Relaxed crystal structures

ZnSnO (I4/mmm), relaxed in r2SCAN+rVV10:
{"group": "I4/mmm", "cell": {"a": 2.939, "c": 22.817}, "sites": [["Zn", "4e", 0, 0, 0.2028], ["Sn", "4e", 0, 0, 0.4341], ["O", "4e", 0, 0, 0.2977]]}

ZnSnO (P3m1), relaxed in r2SCAN+rVV10:
{"group": "P3m1", "cell": {"a": 3.215, "c": 22.545}, "sites": [["O", "1a", 0, 0, 0], ["Zn", "1b", "1/3", "2/3", 0.0298], ["O", "1b", "1/3", "2/3", 0.1163], ["Zn", "1a", 0, 0, 0.1458], ["O", "1a", 0, 0, 0.2325], ["Zn", "1b", "1/3", "2/3", 0.2618], ["O", "1b", "1/3", "2/3", 0.3487], ["Zn", "1a", 0, 0, 0.3796], ["Sn", "1a", 0, 0, 0.4986], ["Sn", "1a", 0, 0, 0.6297], ["Sn", "1a", 0, 0, 0.763], ["Sn", "1a", 0, 0, 0.9013]]}

ZnSnO (P3m1), relaxed in r2SCAN+rVV10:
{"group": "P3m1", "cell": {"a": 3.22, "c": 22.289}, "sites": [["O", "1a", 0, 0, 0], ["Zn", "1b", "1/3", "2/3", 0.0279], ["O", "1b", "1/3", "2/3", 0.1172], ["Zn", "1a", 0, 0, 0.1438], ["O", "1a", 0, 0, 0.2333], ["Zn", "1b", "1/3", "2/3", 0.26], ["O", "1b", "1/3", "2/3", 0.3495], ["Zn", "1a", 0, 0, 0.3785], ["Sn", "1c", "2/3", "1/3", 0.491], ["Sn", "1c", "2/3", "1/3", 0.6248], ["Sn", "1c", "2/3", "1/3", 0.7583], ["Sn", "1c", "2/3", "1/3", 0.8963]]}

ZnSnO (P3m1), relaxed in r2SCAN+rVV10:
{"group": "P3m1", "cell": {"a": 3.221, "c": 146.151}, "sites": [["O", "1a", 0, 0, 0], ["Zn", "1b", "1/3", "2/3", 0.0045], ["O", "1b", "1/3", "2/3", 0.0179], ["Zn", "1a", 0, 0, 0.0224], ["O", "1a", 0, 0, 0.0358], ["Zn", "1b", "1/3", "2/3", 0.0402], ["O", "1b", "1/3", "2/3", 0.0536], ["Zn", "1a", 0, 0, 0.058], ["O", "1a", 0, 0, 0.0715], ["Zn", "1b", "1/3", "2/3", 0.0759], ["O", "1b", "1/3", "2/3", 0.0893], ["Zn", "1a", 0, 0, 0.0937], ["O", "1a", 0, 0, 0.1072], ["Zn", "1b", "1/3", "2/3", 0.1115], ["O", "1b", "1/3", "2/3", 0.125], ["Zn", "1a", 0, 0, 0.1294], ["O", "1a", 0, 0, 0.1428], ["Zn", "1b", "1/3", "2/3", 0.1472], ["O", "1b", "1/3", "2/3", 0.1606], ["Zn", "1a", 0, 0, 0.165], ["O", "1a", 0, 0, 0.1785], ["Zn", "1b", "1/3", "2/3", 0.1828], ["O", "1b", "1/3", "2/3", 0.1963], ["Zn", "1a", 0, 0, 0.2006], ["O", "1a", 0, 0, 0.2141], ["Zn", "1b", "1/3", "2/3", 0.2184], ["O", "1b", "1/3", "2/3", 0.2319], ["Zn", "1a", 0, 0, 0.2363], ["O", "1a", 0, 0, 0.2497], ["Zn", "1b", "1/3", "2/3", 0.2541], ["O", "1b", "1/3", "2/3", 0.2676], ["Zn", "1a", 0, 0, 0.2719], ["O", "1a", 0, 0, 0.2854], ["Zn", "1b", "1/3", "2/3", 0.2897], ["O", "1b", "1/3", "2/3", 0.3032], ["Zn", "1a", 0, 0, 0.3075], ["O", "1a", 0, 0, 0.321], ["Zn", "1b", "1/3", "2/3", 0.3253], ["O", "1b", "1/3", "2/3", 0.3388], ["Zn", "1a", 0, 0, 0.3431], ["O", "1a", 0, 0, 0.3566], ["Zn", "1b", "1/3", "2/3", 0.3609], ["O", "1b", "1/3", "2/3", 0.3744], ["Zn", "1a", 0, 0, 0.3787], ["O", "1a", 0, 0, 0.3922], ["Zn", "1b", "1/3", "2/3", 0.3965], ["O", "1b", "1/3", "2/3", 0.41], ["Zn", "1a", 0, 0, 0.4143], ["O", "1a", 0, 0, 0.4278], ["Zn", "1b", "1/3", "2/3", 0.432], ["O", "1b", "1/3", "2/3", 0.4456], ["Zn", "1a", 0, 0, 0.4501], ["Sn", "1a", 0, 0, 0.4686], ["Sn", "1a", 0, 0, 0.4888], ["Sn", "1a", 0, 0, 0.5093], ["Sn", "1a", 0, 0, 0.53], ["Sn", "1a", 0, 0, 0.5508], ["Sn", "1a", 0, 0, 0.5714], ["Sn", "1a", 0, 0, 0.592], ["Sn", "1a", 0, 0, 0.6126], ["Sn", "1a", 0, 0, 0.6333], ["Sn", "1a", 0, 0, 0.6539], ["Sn", "1a", 0, 0, 0.6745], ["Sn", "1a", 0, 0, 0.6952], ["Sn", "1a", 0, 0, 0.7158], ["Sn", "1a", 0, 0, 0.7364], ["Sn", "1a", 0, 0, 0.7571], ["Sn", "1a", 0, 0, 0.7777], ["Sn", "1a", 0, 0, 0.7983], ["Sn", "1a", 0, 0, 0.819], ["Sn", "1a", 0, 0, 0.8396], ["Sn", "1a", 0, 0, 0.8602], ["Sn", "1a", 0, 0, 0.8809], ["Sn", "1a", 0, 0, 0.9017], ["Sn", "1a", 0, 0, 0.9222], ["Sn", "1a", 0, 0, 0.9427], ["Sn", "1a", 0, 0, 0.9634], ["Sn", "1a", 0, 0, 0.9848]]}

ZnSnO (P1), relaxed in r2SCAN+rVV10:
{"group": "P1", "cell": {"a": 4.528, "b": 4.547, "c": 17.558, "alpha": 86.59, "beta": 86.43, "gamma": 91.9}, "sites": [["O", "1a", 0.25, 0.27, 0], ["O", "1a", 0.6997, 0.7531, 0.0009], ["Zn", "1a", 0.4576, 0.9972, 0.0641], ["Zn", "1a", 0.9617, 0.4972, 0.0579], ["O", "1a", 0.1854, 0.7285, 0.1295], ["O", "1a", 0.6999, 0.2333, 0.1293], ["Zn", "1a", 0.9222, 0.9625, 0.1916], ["Zn", "1a", 0.4322, 0.4701, 0.1896], ["O", "1a", 0.1641, 0.2004, 0.2565], ["O", "1a", 0.6572, 0.6986, 0.2626], ["Zn", "1a", 0.3776, 0.9344, 0.3236], ["Zn", "1a", 0.9097, 0.4343, 0.3222], ["Sn", "1a", 0.1168, 0.6476, 0.4427], ["Sn", "1a", 0.5929, 0.6238, 0.5378], ["Sn", "1a", 0.5653, 0.101, 0.6337], ["Sn", "1a", 0.0414, 0.0786, 0.7295], ["Sn", "1a", 0.0194, 0.556, 0.8251], ["Sn", "1a", 0.4952, 0.5318, 0.9222]]}

ZnSnO (Cm), relaxed in r2SCAN+rVV10:
{"group": "Cm", "cell": {"a": 6.4, "b": 6.283, "c": 20.625, "beta": 90.92}, "sites": [["Zn", "2a", 0, 0, 0], ["Zn", "2a", 0.0113, 0, 0.2242], ["Zn", "2a", 0.4994, 0, 0.9998], ["Zn", "2a", 0.5113, 0, 0.2242], ["Zn", "4b", 0.2444, 0.2507, 0.8866], ["Zn", "4b", 0.2555, 0.25, 0.112], ["Sn", "2a", 0.3468, 0, 0.6707], ["Sn", "2a", 0.7866, 0, 0.6066], ["Sn", "4b", 0.0218, 0.251, 0.4995], ["Sn", "4b", 0.2687, 0.2495, 0.3569], ["Sn", "4b", 0.491, 0.2695, 0.7798], ["O", "2a", 0.2466, 0, 0.9445], ["O", "2a", 0.2585, 0, 0.1692], ["O", "2a", 0.747, 0, 0.9448], ["O", "2a", 0.7585, 0, 0.1692], ["O", "4b", 0.0027, 0.2502, 0.0569], ["O", "4b", 0.0144, 0.25, 0.2814]]}

Sn (P-4m2), relaxed in r2SCAN+rVV10:
{"group": "P-4m2", "cell": {"a": 4.494, "c": 11.472}, "sites": [["Sn", "1d", 0, 0, 0.5], ["Sn", "2g", 0, 0.5, 0.6473], ["Sn", "2f", 0.5, 0.5, 0.2041], ["Sn", "2g", 0, 0.5, 0.0377]]}

ZnSnO (Pm), relaxed in r2SCAN+rVV10:
{"group": "Pm", "cell": {"a": 4.656, "b": 19.811, "c": 6.5, "beta": 90.47}, "sites": [["Zn", "1a", 0, 0, 0], ["Zn", "1a", 0.0124, 0, 0.5025], ["O", "1a", 0.2446, 0, 0.2498], ["O", "1a", 0.2519, 0, 0.7555], ["Zn", "2c", 0.5087, 0.0796, 0.2546], ["Zn", "2c", 0.497, 0.0836, 0.7487], ["O", "2c", 0.7413, 0.0803, -0.0015], ["O", "2c", 0.744, 0.0768, 0.5076], ["Zn", "2c", 0.0403, 0.1475, 0.0122], ["Zn", "2c", -0.0032, 0.1549, 0.4821], ["O", "2c", 0.2515, 0.1552, 0.2541], ["O", "2c", 0.2258, 0.1645, 0.7547], ["Sn", "2c", 0.7142, 0.2664, 0.4657], ["Sn", "2c", 0.2285, 0.2769, 0.7123], ["Sn", "2c", 0.8032, 0.3869, 0.2559], ["Sn", "2c", 0.3, 0.3815, 1.0125], ["Sn", "1b", 0.7663, 0.5, 0.5138], ["Sn", "1b", 0.2692, 0.5, 0.7601]]}

ZnSnO (R3m), relaxed in r2SCAN+rVV10:
{"group": "R3m", "cell": {"a": 3.188, "c": 17.032}, "sites": [["Zn", "3a", 0, 0, 0], ["Sn", "3a", 0, 0, 0.1608], ["O", "3a", 0, 0, 0.2892]]}

ZnSnO (P1), relaxed in r2SCAN+rVV10:
{"group": "P1", "cell": {"a": 4.572, "b": 4.575, "c": 72.755, "alpha": 89.12, "beta": 89.1, "gamma": 90.4}, "sites": [["O", "1a", 0.275, 0.26, 0], ["O", "1a", 0.7212, 0.7413, 0], ["Zn", "1a", 0.4942, 0.9969, 0.0158], ["Zn", "1a", 0.9946, 0.4972, 0.0143], ["O", "1a", 0.2334, 0.7413, 0.0306], ["O", "1a", 0.7475, 0.2452, 0.0306], ["Zn", "1a", 0.9866, 0.9895, 0.0461], ["Zn", "1a", 0.4867, 0.4896, 0.0456], ["O", "1a", 0.2348, 0.2363, 0.0614], ["O", "1a", 0.7307, 0.7351, 0.0614], ["Zn", "1a", 0.4789, 0.982, 0.0768], ["Zn", "1a", 0.9789, 0.482, 0.0766], ["O", "1a", 0.2244, 0.728, 0.0923], ["O", "1a", 0.7256, 0.2283, 0.0923], ["Zn", "1a", 0.9712, 0.9744, 0.1075], ["Zn", "1a", 0.4711, 0.4744, 0.1075], ["O", "1a", 0.2174, 0.2206, 0.1231], ["O", "1a", 0.7171, 0.7205, 0.1231], ["Zn", "1a", 0.4634, 0.9668, 0.1383], ["Zn", "1a", 0.9634, 0.4668, 0.1383], ["O", "1a", 0.2095, 0.713, 0.1539], ["O", "1a", 0.7096, 0.213, 0.1539], ["Zn", "1a", 0.9557, 0.9592, 0.1691], ["Zn", "1a", 0.4557, 0.4592, 0.1691], ["O", "1a", 0.2018, 0.2054, 0.1848], ["O", "1a", 0.7017, 0.7054, 0.1848], ["Zn", "1a", 0.4479, 0.9516, 0.2], ["Zn", "1a", 0.9479, 0.4516, 0.2], ["O", "1a", 0.194, 0.6978, 0.2156], ["O", "1a", 0.694, 0.1978, 0.2156], ["Zn", "1a", 0.9401, 0.944, 0.2308], ["Zn", "1a", 0.4402, 0.444, 0.2308], ["O", "1a", 0.1863, 0.1902, 0.2464], ["O", "1a", 0.6863, 0.6901, 0.2464], ["Zn", "1a", 0.4323, 0.9364, 0.2616], ["Zn", "1a", 0.9325, 0.4363, 0.2616], ["O", "1a", 0.1785, 0.6825, 0.2773], ["O", "1a", 0.6785, 0.1825, 0.2773], ["Zn", "1a", 0.9241, 0.9284, 0.2924], ["Zn", "1a", 0.4251, 0.429, 0.2924], ["O", "1a", 0.1707, 0.1749, 0.3081], ["O", "1a", 0.6706, 0.6749, 0.3082], ["Zn", "1a", 0.4154, 0.9213, 0.3232], ["Zn", "1a", 0.9182, 0.4209, 0.3232], ["O", "1a", 0.1628, 0.6672, 0.3391], ["O", "1a", 0.6629, 0.1673, 0.339], ["Zn", "1a", 0.9034, 0.9104, 0.354], ["Zn", "1a", 0.4146, 0.4166, 0.354], ["O", "1a", 0.1555, 0.1595, 0.3692], ["O", "1a", 0.6545, 0.6596, 0.3708], ["Zn", "1a", 0.3786, 0.9017, 0.3855], ["Zn", "1a", 0.9229, 0.4107, 0.3853], ["Sn", "1a", 0.148, 0.6424, 0.4142], ["Sn", "1a", 0.6422, 0.6381, 0.4369], ["Sn", "1a", 0.6318, 0.1325, 0.4599], ["Sn", "1a", 0.1261, 0.1267, 0.4826], ["Sn", "1a", 0.1219, 0.6212, 0.5053], ["Sn", "1a", 0.6162, 0.6157, 0.528], ["Sn", "1a", 0.6102, 0.1101, 0.5506], ["Sn", "1a", 0.1045, 0.1045, 0.5733], ["Sn", "1a", 0.099, 0.5989, 0.5959], ["Sn", "1a", 0.5933, 0.5935, 0.6186], ["Sn", "1a", 0.5876, 0.0879, 0.6412], ["Sn", "1a", 0.082, 0.0823, 0.6639], ["Sn", "1a", 0.0765, 0.5768, 0.6865], ["Sn", "1a", 0.5708, 0.5714, 0.7092], ["Sn", "1a", 0.5653, 0.0659, 0.7318], ["Sn", "1a", 0.0596, 0.0603, 0.7545], ["Sn", "1a", 0.054, 0.5547, 0.7771], ["Sn", "1a", 0.5483, 0.5494, 0.7998], ["Sn", "1a", 0.5428, 0.0438, 0.8224], ["Sn", "1a", 0.0371, 0.0383, 0.8451], ["Sn", "1a", 0.0315, 0.5328, 0.8677], ["Sn", "1a", 0.5258, 0.5274, 0.8904], ["Sn", "1a", 0.5204, 0.0219, 0.913], ["Sn", "1a", 0.0148, 0.0164, 0.9358], ["Sn", "1a", 0.0082, 0.5108, 0.9586], ["Sn", "1a", 0.5024, 0.5054, 0.9817]]}
